Relaxed surfaces of HfW4O12 (I4/mmm)

Miller indices refer to the conventional cell with roughly a = 7.8 Å, c = 7.4 Å. A slab's termination, or an adsorbate's site, needn't be the most stable one. Unless it was free, the lattice is the bulk crystal's, which may come from another functional.

A (211) slab (6 Hf, 72 O and 24 W atoms), relaxed in r2SCAN+U with the first 30 atoms held:
102
Lattice="10.5879 0 0 0.6093 13.077 0 0 0 24.335" pbc="T T F"
O 1.141 1.249 6.439
O 1.695 7.58 6.479
O 7.26 0.626 6.804
O 6.551 6.418 6.799
O 5.696 9.235 6.803
O 5.445 12.877 6.757
O 5.497 2.732 6.928
W 2.471 5.68 6.867
O 4.199 6.354 6.955
W 8.804 12.233 7.067
O 10.59 12.365 7.127
O 0.717 5.575 7.446
O 3.326 4.074 7.606
Hf 5.484 4.709 7.724
O 3.548 10.669 7.737
W 0.178 1.051 7.827
W 5.802 7.725 7.807
O 7.818 10.817 7.807
Hf 5.429 11.123 7.759
W 5.507 1.179 7.859
W 0.525 7.536 7.873
O 9.319 2.257 8.048
O 9.62 8.68 8.045
O 7.47 4.173 8.1
O 3.921 1.605 8.714
O 4.232 8.146 8.789
O 7.072 8.486 8.856
O 1.492 8.84 8.897
O 1.222 2.295 8.954
O 6.759 1.893 9.069
O 6.226 12.624 9.076
O 5.84 6.11 9.204
W 8.254 3.137 9.33
W 2.957 3.148 9.394
W 3.258 9.676 9.351
W 8.574 9.653 9.428
O 0.15 0.149 9.591
O 10.809 6.765 9.627
O 4.769 3.976 9.669
O 9.81 4.1 9.787
O 5.065 10.531 9.758
O 10.272 10.546 9.837
O 2.01 4.633 10.007
O 2.379 11.109 10.165
O 7.642 10.804 10.479
O 7.275 4.135 10.687
O 8.858 1.829 10.765
O 9.148 8.403 10.79
W 0.364 5.219 10.874
W 0.734 11.724 10.908
W 6.011 11.882 10.932
Hf 0.458 1.715 10.996
W 5.752 5.199 10.981
Hf 0.675 8.298 11.031
O 2.501 2.209 11.105
O 2.776 8.653 11.126
O 4.567 12.944 11.222
O 4.209 6.184 11.416
O 9.466 5.902 11.743
O 9.829 12.429 11.746
O 1.358 0.087 11.892
O 1.499 6.563 11.866
O 0.425 3.652 12.096
O 0.853 10.142 12.129
O 6.769 6.516 12.154
O 7.088 13.07 12.19
W 8.257 0.928 12.482
W 3.292 7.429 12.527
W 8.539 7.391 12.569
W 3.068 0.947 12.661
O 6.004 10.95 12.652
O 4.462 2.088 12.8
O 10.083 1.503 12.929
O 5.628 4.43 12.877
O 10.355 8.119 13.008
O 4.798 8.639 12.982
O 7.63 8.936 13.008
O 7.403 2.361 13.164
O 4.382 12.862 13.808
O 1.933 1.851 13.869
W 0.34 2.958 13.965
W 0.785 9.474 13.955
O 2.304 8.558 14.1
W 6.033 9.375 14.051
Hf 6.44 12.352 14.131
W 5.753 2.872 14.18
Hf 6.395 5.957 14.169
O 4.082 6.327 14.19
O 8.319 6.399 14.157
O 8.642 12.908 14.2
O 0.597 11.413 14.437
O 1.305 4.672 14.551
W 3.065 4.872 14.753
O 5.77 1.208 14.92
O 7.602 10.723 14.873
O 5.243 10.661 15.02
W 9.406 11.297 14.969
O 4.044 3.43 15.141
O 6.189 7.888 15.066
O 6.537 4.259 15.189
O 9.837 2.971 15.258
O 9.982 9.501 15.305

A (211) slab with O2H added as an adsorbate (1 H, 6 Hf, 74 O and 24 W atoms, net moment 1 μB), relaxed in r2SCAN+U with the first 30 atoms held:
105
Lattice="10.5879 0 0 0.6093 13.077 0 0 0 24.335" pbc="T T F"
O 1.141 1.249 6.439
O 1.695 7.58 6.479
O 7.26 0.626 6.804
O 6.551 6.418 6.799
O 5.696 9.235 6.803
O 5.445 12.877 6.757
O 5.497 2.732 6.928
W 2.471 5.68 6.867
O 4.199 6.354 6.955
W 8.804 12.233 7.067
O 10.59 12.365 7.127
O 0.717 5.575 7.446
O 3.326 4.074 7.606
Hf 5.484 4.709 7.724
O 3.548 10.669 7.737
W 0.178 1.051 7.827
W 5.802 7.725 7.807
O 7.818 10.817 7.807
Hf 5.429 11.123 7.759
W 5.507 1.179 7.859
W 0.525 7.536 7.873
O 9.319 2.257 8.048
O 9.62 8.68 8.045
O 7.47 4.173 8.1
O 3.921 1.605 8.714
O 4.232 8.146 8.789
O 7.072 8.486 8.856
O 1.492 8.84 8.897
O 1.222 2.295 8.954
O 6.759 1.893 9.069
O 6.234 12.627 9.072
O 5.839 6.115 9.207
W 8.234 3.137 9.338
W 2.961 3.168 9.394
W 8.555 9.624 9.436
W 3.252 9.671 9.351
O 0.151 0.14 9.594
O 10.771 6.787 9.633
O 4.781 3.978 9.663
O 9.82 4.179 9.812
O 5.072 10.526 9.755
O 2.054 4.63 10.01
O 10.345 10.351 9.988
O 2.384 11.111 10.148
O 7.666 10.818 10.465
O 7.265 4.143 10.68
O 8.869 1.861 10.753
O 9.039 8.347 10.783
W 0.379 5.231 10.887
W 6.019 11.882 10.923
Hf 0.485 1.724 10.982
W 5.725 5.212 10.995
Hf 0.569 8.443 10.975
W 0.765 11.729 10.96
O 2.504 2.2 11.104
O 2.725 8.621 11.112
O 4.562 12.936 11.207
O 4.189 6.187 11.427
O 9.831 12.425 11.726
O 9.418 5.899 11.834
O 1.354 0.079 11.879
O 1.429 6.536 11.856
O 0.444 3.686 12.134
O 6.486 0.008 12.15
O 6.735 6.504 12.193
O 0.955 10.175 12.17
W 8.259 0.936 12.482
W 3.232 7.438 12.535
W 3.091 0.929 12.644
W 8.53 7.327 12.583
O 6.022 10.946 12.629
O 4.476 2.07 12.785
O 10.091 1.503 12.9
O 5.604 4.421 12.885
O 10.304 8.215 12.975
O 4.766 8.646 12.984
O 7.615 8.918 13.057
O 7.404 2.373 13.156
O 1.929 1.849 13.84
O 4.378 12.853 13.802
W 0.345 2.917 13.989
W 6.037 9.351 14.032
W 0.755 9.502 13.989
O 2.266 8.542 14.106
Hf 6.48 12.342 14.111
W 5.745 2.869 14.176
Hf 6.353 5.96 14.206
O 4.015 6.311 14.193
O 8.247 6.424 14.241
O 8.608 12.93 14.171
O 11.112 11.404 14.333
O 1.238 4.637 14.637
W 3.014 4.854 14.75
O 5.775 1.21 14.921
O 7.698 10.811 14.865
O 5.329 10.686 15.012
O 4.019 3.423 15.111
O 6.117 7.888 15.089
O 6.514 4.245 15.21
O 9.909 2.707 15.342
W 9.448 11.48 15.276
O 9.971 9.615 15.363
H 9.252 0.908 16.321
O 9.798 0.095 16.398
O 9.524 12.149 17.038

A (211) slab with O2H added as an adsorbate (1 H, 6 Hf, 74 O and 24 W atoms, net moment 1 μB), relaxed in r2SCAN+U with the first 30 atoms held:
105
Lattice="10.5879 0 0 0.6093 13.077 0 0 0 24.335" pbc="T T F"
O 1.141 1.249 6.439
O 1.695 7.58 6.479
O 7.26 0.626 6.804
O 6.551 6.418 6.799
O 5.696 9.235 6.803
O 5.445 12.877 6.757
O 5.497 2.732 6.928
W 2.471 5.68 6.867
O 4.199 6.354 6.955
W 8.804 12.233 7.067
O 10.59 12.365 7.127
O 0.717 5.575 7.446
O 3.326 4.074 7.606
Hf 5.484 4.709 7.724
O 3.548 10.669 7.737
W 0.178 1.051 7.827
W 5.802 7.725 7.807
O 7.818 10.817 7.807
Hf 5.429 11.123 7.759
W 5.507 1.179 7.859
W 0.525 7.536 7.873
O 9.319 2.257 8.048
O 9.62 8.68 8.045
O 7.47 4.173 8.1
O 3.921 1.605 8.714
O 4.232 8.146 8.789
O 7.072 8.486 8.856
O 1.492 8.84 8.897
O 1.222 2.295 8.954
O 6.759 1.893 9.069
O 6.226 12.626 9.075
O 5.837 6.11 9.203
W 8.248 3.133 9.337
W 3.259 9.673 9.349
W 2.96 3.142 9.394
W 8.574 9.659 9.421
O 0.162 0.157 9.585
O 10.814 6.748 9.624
O 4.771 3.976 9.672
O 9.808 4.122 9.789
O 5.063 10.531 9.756
O 10.243 10.615 9.761
O 2.029 4.636 10.01
O 2.38 11.107 10.168
O 7.637 10.803 10.476
O 7.275 4.139 10.685
O 8.863 1.842 10.772
O 9.174 8.43 10.794
W 0.382 5.197 10.866
W 0.721 11.718 10.868
W 6.015 11.884 10.931
Hf 0.458 1.706 11.009
W 5.749 5.203 10.983
Hf 0.685 8.244 11.044
O 2.498 2.211 11.105
O 2.775 8.646 11.123
O 4.561 12.941 11.218
O 4.217 6.198 11.424
O 9.824 12.435 11.718
O 9.473 5.917 11.753
O 1.356 0.081 11.89
O 1.514 6.529 11.883
O 0.423 3.655 12.104
O 0.787 10.112 12.059
O 6.473 0.009 12.167
O 6.779 6.518 12.155
W 8.271 0.898 12.509
W 3.303 7.447 12.538
W 8.552 7.372 12.569
O 6.023 10.942 12.643
W 3.072 0.935 12.658
O 4.471 2.075 12.8
O 10.09 1.497 12.943
O 5.623 4.431 12.877
O 10.372 8.096 13.04
O 4.84 8.623 12.971
O 7.682 8.94 13.049
O 7.421 2.349 13.184
O 4.365 12.852 13.809
O 1.934 1.857 13.864
W 0.76 9.511 13.915
W 0.343 2.95 13.979
O 2.331 8.685 14.064
W 6.062 9.369 14.053
Hf 6.461 12.352 14.113
W 5.766 2.862 14.174
Hf 6.392 5.957 14.171
O 4.063 6.337 14.196
O 8.306 6.396 14.174
O 8.605 12.836 14.17
O 10.962 11.428 14.266
O 1.3 4.669 14.568
W 3.065 4.857 14.733
O 5.773 1.204 14.927
O 7.606 10.772 14.906
O 5.255 10.647 15.012
O 4.045 3.421 15.13
O 6.189 7.884 15.079
O 6.534 4.254 15.189
O 9.867 2.929 15.297
O 10.045 9.534 15.344
W 9.392 11.364 15.307
O 9.63 12.303 16.923
O 8.989 11.034 17.479
H 9.759 10.572 17.855

A (211) slab with O2H added as an adsorbate (1 H, 6 Hf, 74 O and 24 W atoms, net moment 1 μB), relaxed in r2SCAN+U with the first 30 atoms held:
105
Lattice="10.5879 0 0 0.6093 13.077 0 0 0 24.335" pbc="T T F"
O 1.141 1.249 6.439
O 1.695 7.58 6.479
O 7.26 0.626 6.804
O 6.551 6.418 6.799
O 5.696 9.235 6.803
O 5.445 12.877 6.757
O 5.497 2.732 6.928
W 2.471 5.68 6.867
O 4.199 6.354 6.955
W 8.804 12.233 7.067
O 10.59 12.365 7.127
O 0.717 5.575 7.446
O 3.326 4.074 7.606
Hf 5.484 4.709 7.724
O 3.548 10.669 7.737
W 0.178 1.051 7.827
W 5.802 7.725 7.807
O 7.818 10.817 7.807
Hf 5.429 11.123 7.759
W 5.507 1.179 7.859
W 0.525 7.536 7.873
O 9.319 2.257 8.048
O 9.62 8.68 8.045
O 7.47 4.173 8.1
O 3.921 1.605 8.714
O 4.232 8.146 8.789
O 7.072 8.486 8.856
O 1.492 8.84 8.897
O 1.222 2.295 8.954
O 6.759 1.893 9.069
O 6.226 12.616 9.071
O 5.844 6.123 9.204
W 8.264 3.161 9.345
W 2.959 3.174 9.39
W 8.512 9.65 9.429
W 3.25 9.666 9.354
O 0.13 0.162 9.607
O 4.782 3.987 9.658
O 10.861 6.823 9.701
O 9.84 4.133 9.84
O 5.061 10.526 9.761
O 2.043 4.622 9.986
O 10.329 10.383 9.988
O 2.362 11.082 10.156
O 7.649 10.831 10.468
O 7.269 4.148 10.681
O 8.844 1.846 10.759
O 8.998 8.353 10.75
Hf 0.499 8.647 10.868
W 5.98 11.907 10.926
Hf 0.451 1.807 10.967
W 5.73 5.214 10.995
W 0.424 5.275 10.967
W 0.773 11.805 10.991
O 2.491 2.232 11.121
O 2.631 8.539 11.118
O 4.532 12.967 11.192
O 4.204 6.19 11.428
O 9.803 12.398 11.737
O 9.408 5.906 11.814
O 1.327 0.118 11.864
O 1.539 6.282 12.024
O 6.456 0.016 12.153
O 0.384 3.666 12.174
O 6.738 6.506 12.192
O 0.98 10.244 12.196
W 8.238 0.93 12.483
W 3.076 0.97 12.65
W 8.53 7.343 12.562
W 3.214 7.397 12.558
O 5.996 10.949 12.612
O 4.467 2.093 12.798
O 10.07 1.48 12.904
O 5.618 4.42 12.89
O 10.339 8.225 12.873
O 4.731 8.65 12.966
O 7.603 8.923 13.037
O 7.398 2.369 13.162
O 4.362 12.866 13.783
O 1.916 1.846 13.859
W 0.305 2.888 14.012
W 6.01 9.353 14.011
W 0.749 9.488 13.974
O 2.24 8.507 14.126
Hf 6.452 12.341 14.108
W 5.751 2.877 14.191
Hf 6.364 5.963 14.201
O 4.004 6.277 14.2
O 8.256 6.445 14.228
O 8.592 12.903 14.165
O 11.117 11.382 14.392
O 1.239 4.574 14.694
W 3.009 4.824 14.795
O 5.77 1.207 14.919
O 7.649 10.799 14.857
O 5.283 10.677 14.987
O 6.099 7.889 15.065
O 4.038 3.412 15.159
O 6.53 4.25 15.214
O 9.901 9.57 15.279
W 9.417 11.451 15.266
O 9.849 2.683 15.351
O 9.739 0.055 16.432
H 9.191 0.866 16.371
O 9.46 12.091 17.037
